Relaxed structures: Se in Ag

A learned potential found and relaxed each structure, and DFT relaxed its atoms further wherever its forces called for that.

A periodic bicrystal of Ag with high-angle grain boundaries, with one Se atom (Ag99Se), relaxed in r2SCAN:
100
Lattice="8.7076 -2.9025 0 2.9025 8.7076 0 2.322 1.161 21.1991" pbc="T T T"
Ag 8.702 -2.874 0.024
Ag 2.906 0.031 0.047
Ag 5.792 0.028 0.023
Ag 8.709 0.027 0.029
Ag 2.894 2.927 0.009
Ag 5.801 2.935 0.029
Ag 8.708 2.934 0.039
Ag 2.885 5.828 0.03
Ag 5.81 5.829 0.023
Ag 8.702 5.828 0.013
Ag 7.249 1.475 2.021
Ag 4.346 7.28 2.023
Ag 7.233 -1.453 2.084
Ag 1.465 1.51 2.095
Ag 4.32 1.502 2.097
Ag 10.187 1.456 2.092
Ag 4.329 4.352 2.084
Ag 7.268 4.413 2.091
Ag 10.124 4.404 2.092
Ag 7.285 7.262 2.096
Ag 2.905 -0.053 4.073
Ag 8.622 0.017 4.076
Ag 5.788 0.104 4.077
Ag 5.879 2.943 4.076
Ag 8.711 2.85 4.068
Ag 5.719 5.82 4.075
Ag 11.682 5.845 4.075
Ag 2.883 5.909 4.077
Ag 2.897 2.927 4.348
Ag 8.702 5.828 4.349
Ag 7.248 1.467 6.287
Ag 4.347 7.272 6.286
Ag 5.45 -0.912 6.559
Ag 9.626 -0.336 6.561
Ag 3.242 0.941 6.561
Ag 4.87 3.258 6.563
Ag 9.044 3.843 6.56
Ag 2.547 4.89 6.559
Ag 6.723 5.471 6.561
Ag 10.675 6.162 6.562
Ag 7.537 -0.53 8.542
Ag 1.15 0.552 8.542
Ag 9.243 1.758 8.541
Ag 6.954 3.457 8.543
Ag 11.055 4.073 8.547
Ag 4.633 5.275 8.54
Ag 6.342 7.562 8.542
Ag 5.251 1.171 8.554
Ag 2.896 2.915 8.614
Ag 8.702 5.818 8.613
Ag 5.507 -0.861 10.608
Ag 9.561 -0.281 10.592
Ag 3.175 0.873 10.607
Ag 7.256 1.468 10.624
Ag 11.304 2.046 10.608
Ag 4.928 3.219 10.607
Ag 8.984 3.781 10.609
Ag 6.659 5.525 10.591
Ag 10.74 6.115 10.608
Ag 4.348 7.265 10.624
Ag 5.21 1.176 12.594
Ag 11.015 4.078 12.613
Ag 7.578 -0.577 12.671
Ag 9.278 1.724 12.677
Ag 2.851 2.921 12.662
Ag 6.962 3.542 12.673
Ag 4.661 5.233 12.677
Ag 8.671 5.819 12.669
Ag 12.762 6.429 12.679
Ag 6.371 7.515 12.67
Ag 3.197 0.829 14.631
Ag 7.227 1.513 14.628
Ag 4.868 3.188 14.633
Ag 8.457 7.864 14.627
Ag 11.353 2.098 14.671
Ag 9.04 3.738 14.675
Ag 10.68 6.054 14.677
Ag 4.287 7.312 14.672
Ag 9.57 -0.274 14.947
Ag 6.668 5.531 14.947
Se 5.217 1.184 16.721
Ag 11.024 4.086 16.89
Ag 11.017 1.126 17.175
Ag 2.232 1.169 17.166
Ag 8.216 1.212 17.159
Ag 8.062 4.103 17.174
Ag 5.2 4.181 17.162
Ag 8.143 6.906 17.165
Ag 5.284 6.987 17.169
Ag 11.037 7.055 17.17
Ag 6.654 -0.254 19.175
Ag 9.574 -0.26 19.219
Ag 3.786 2.63 19.179
Ag 6.668 2.623 19.177
Ag 9.587 2.676 19.168
Ag 6.671 5.545 19.219
Ag 9.612 5.527 19.158
Ag 12.465 5.504 19.157
Ag 3.731 5.557 19.157
Ag 6.676 8.458 19.191

A periodic bicrystal of Ag with high-angle grain boundaries, with one Se atom (Ag99Se), relaxed in r2SCAN:
100
Lattice="8.7076 -2.9025 0 2.9025 8.7076 0 2.322 1.161 21.1991" pbc="T T T"
Ag 2.881 0.008 0.03
Ag 5.767 0.005 0.014
Ag 8.692 0.002 0.014
Ag 5.779 2.907 0.014
Ag 8.687 2.911 0.03
Ag 2.867 5.811 0.013
Ag 5.789 5.811 0.012
Ag 11.584 5.81 0.013
Ag 7.229 1.449 2.006
Ag 4.323 7.258 2.012
Ag 7.205 -1.477 2.07
Ag 10.166 1.435 2.082
Ag 1.439 1.489 2.08
Ag 4.29 1.48 2.077
Ag 4.308 4.334 2.07
Ag 7.245 4.393 2.077
Ag 10.103 4.38 2.077
Ag 7.259 7.24 2.086
Ag 5.851 2.916 4.047
Ag 2.874 -0.07 4.063
Ag 8.594 -0.011 4.066
Ag 5.752 0.081 4.06
Ag 8.687 2.829 4.054
Ag 5.694 5.794 4.071
Ag 11.654 5.822 4.059
Ag 2.857 5.893 4.073
Ag 2.886 2.925 4.335
Ag 8.688 5.815 4.338
Ag 7.182 1.463 6.213
Ag 4.351 7.277 6.285
Ag 9.683 -0.379 6.515
Ag 3.297 0.94 6.539
Ag 4.885 3.294 6.546
Ag 9.07 3.912 6.51
Ag 5.487 -0.902 6.565
Ag 2.579 4.904 6.567
Ag 6.737 5.517 6.555
Ag 10.707 6.189 6.56
Ag 1.193 0.562 8.545
Se 9.18 1.818 8.459
Ag 6.94 3.514 8.547
Ag 7.562 -0.531 8.554
Ag 5.267 1.186 8.561
Ag 2.948 2.903 8.617
Ag 11.105 4.122 8.556
Ag 4.672 5.295 8.553
Ag 8.727 5.854 8.621
Ag 6.373 7.581 8.553
Ag 5.529 -0.835 10.628
Ag 9.598 -0.276 10.622
Ag 3.204 0.89 10.629
Ag 4.947 3.238 10.629
Ag 9.006 3.82 10.642
Ag 2.64 4.97 10.628
Ag 6.685 5.553 10.615
Ag 10.762 6.14 10.622
Ag 4.377 7.29 10.641
Ag 7.255 1.486 10.663
Ag 5.235 1.193 12.626
Ag 11.04 4.097 12.621
Ag 7.597 -0.549 12.693
Ag 9.304 1.737 12.709
Ag 2.879 2.944 12.683
Ag 6.98 3.557 12.693
Ag 4.689 5.26 12.698
Ag 8.685 5.843 12.685
Ag 12.789 6.458 12.693
Ag 6.398 7.545 12.699
Ag 3.261 0.857 14.672
Ag 7.208 1.546 14.681
Ag 11.391 2.122 14.689
Ag 4.889 3.17 14.669
Ag 9.063 3.76 14.676
Ag 10.697 6.073 14.668
Ag 4.306 7.355 14.678
Ag 8.487 7.921 14.682
Ag 6.675 5.543 14.948
Ag 9.581 -0.264 14.955
Ag 5.208 1.175 16.889
Ag 11.012 4.079 16.89
Ag 2.221 1.148 17.155
Ag 11.017 1.09 17.163
Ag 8.183 1.172 17.171
Ag 5.189 4.149 17.167
Ag 8.023 4.051 17.155
Ag 8.114 6.896 17.161
Ag 5.281 6.977 17.168
Ag 10.996 7.05 17.167
Ag 6.617 -0.265 19.146
Ag 3.779 2.593 19.142
Ag 6.634 2.587 19.148
Ag 3.714 5.541 19.147
Ag 9.582 5.495 19.142
Ag 12.439 5.489 19.146
Ag 9.558 -0.284 19.217
Ag 9.573 2.647 19.154
Ag 6.655 5.522 19.217
Ag 6.67 8.453 19.152
Ag 5.191 4.065 21.195
Ag 10.996 6.966 21.195

A periodic bicrystal of Ag with high-angle grain boundaries, with one Se atom (Ag100Se), relaxed in r2SCAN:
101
Lattice="8.7076 -2.9025 0 2.9025 8.7076 0 2.322 1.161 21.1991" pbc="T T T"
Ag 8.895 5.924 0.032
Ag 3.14 0.131 0.134
Ag 6.012 0.107 0.055
Ag 8.878 0.104 0.055
Ag 0.141 0.158 0.065
Ag 3.098 3.003 0.092
Ag 5.994 3.023 0.056
Ag 8.874 3.041 0.062
Ag 3.031 5.904 0.111
Ag 6.013 5.884 0.102
Ag 4.498 7.381 2.043
Ag 7.418 -1.376 2.144
Ag 10.348 1.53 2.102
Ag 1.63 1.574 2.118
Ag 7.414 1.574 2.053
Ag 4.519 4.427 2.126
Ag 7.449 4.47 2.136
Ag 7.487 7.336 2.102
Ag 4.537 1.602 2.158
Ag 10.307 4.503 2.152
Ag 5.894 5.951 4.049
Ag 3.114 0.026 4.059
Ag 5.971 0.144 4.102
Ag 8.797 0.136 4.065
Ag 8.915 2.919 4.08
Ag 3.066 5.936 4.085
Ag 6.067 3.064 4.193
Ag 11.874 5.953 4.181
Ag 2.998 2.947 4.321
Ag 8.8 5.848 4.337
Ag 7.176 1.391 6.327
Ag 4.268 7.189 6.323
Ag 5.254 -1 6.475
Ag 2.353 4.807 6.474
Ag 9.453 -0.471 6.575
Ag 3.04 0.85 6.594
Ag 4.724 3.117 6.562
Ag 8.851 3.758 6.604
Ag 6.548 5.329 6.56
Ag 10.542 6.023 6.564
Ag 7.35 -0.643 8.508
Ag 5.082 1.051 8.524
Ag 9.092 1.638 8.538
Ag 6.782 3.341 8.547
Ag 10.886 3.954 8.537
Ag 4.452 5.162 8.504
Ag 6.189 7.441 8.529
Ag 2.725 2.828 8.594
Ag 8.527 5.732 8.593
Ag 3.882 9.146 8.56
Ag 9.382 -0.4 10.564
Ag 3.016 0.762 10.57
Ag 7.06 1.342 10.595
Ag 11.144 1.939 10.577
Ag 4.757 3.106 10.567
Ag 8.798 3.661 10.573
Ag 6.482 5.402 10.566
Ag 10.546 6.002 10.574
Ag 4.179 7.143 10.593
Ag 8.228 7.743 10.583
Ag 7.364 -0.705 12.635
Ag 5.032 1.08 12.602
Ag 9.089 1.619 12.577
Ag 2.729 2.803 12.594
Ag 10.832 3.969 12.569
Ag 8.465 5.687 12.612
Ag 12.567 6.297 12.608
Ag 6.203 7.413 12.614
Ag 6.739 3.394 12.659
Ag 4.495 5.09 12.651
Ag 3.026 0.727 14.575
Ag 7.05 1.354 14.606
Ag 11.128 1.976 14.587
Ag 8.796 3.6 14.614
Ag 10.369 5.92 14.614
Ag 4.171 7.089 14.57
Ag 8.207 7.788 14.646
Ag 9.513 -0.297 14.678
Ag 4.653 3.043 14.794
Ag 6.535 5.421 14.872
Se 12.266 6.105 16.536
Ag 7.55 -0.698 16.611
Ag 10.926 3.773 16.835
Ag 8.709 1.762 16.851
Ag 5.679 1.336 17.035
Ag 11.397 1.05 17.144
Ag 5.3 6.908 17.137
Ag 5.447 4.144 17.206
Ag 8.196 4.462 17.15
Ag 2.976 1.223 17.274
Ag 7.99 7.197 17.302
Ag 9.718 -0.161 19.101
Ag 9.788 5.678 19.138
Ag 6.952 2.716 19.193
Ag 9.788 2.764 19.22
Ag 3.904 5.619 19.221
Ag 12.671 5.616 19.245
Ag 6.843 -0.147 19.253
Ag 4.061 2.715 19.304
Ag 6.792 5.632 19.303
Ag 6.86 8.528 19.421
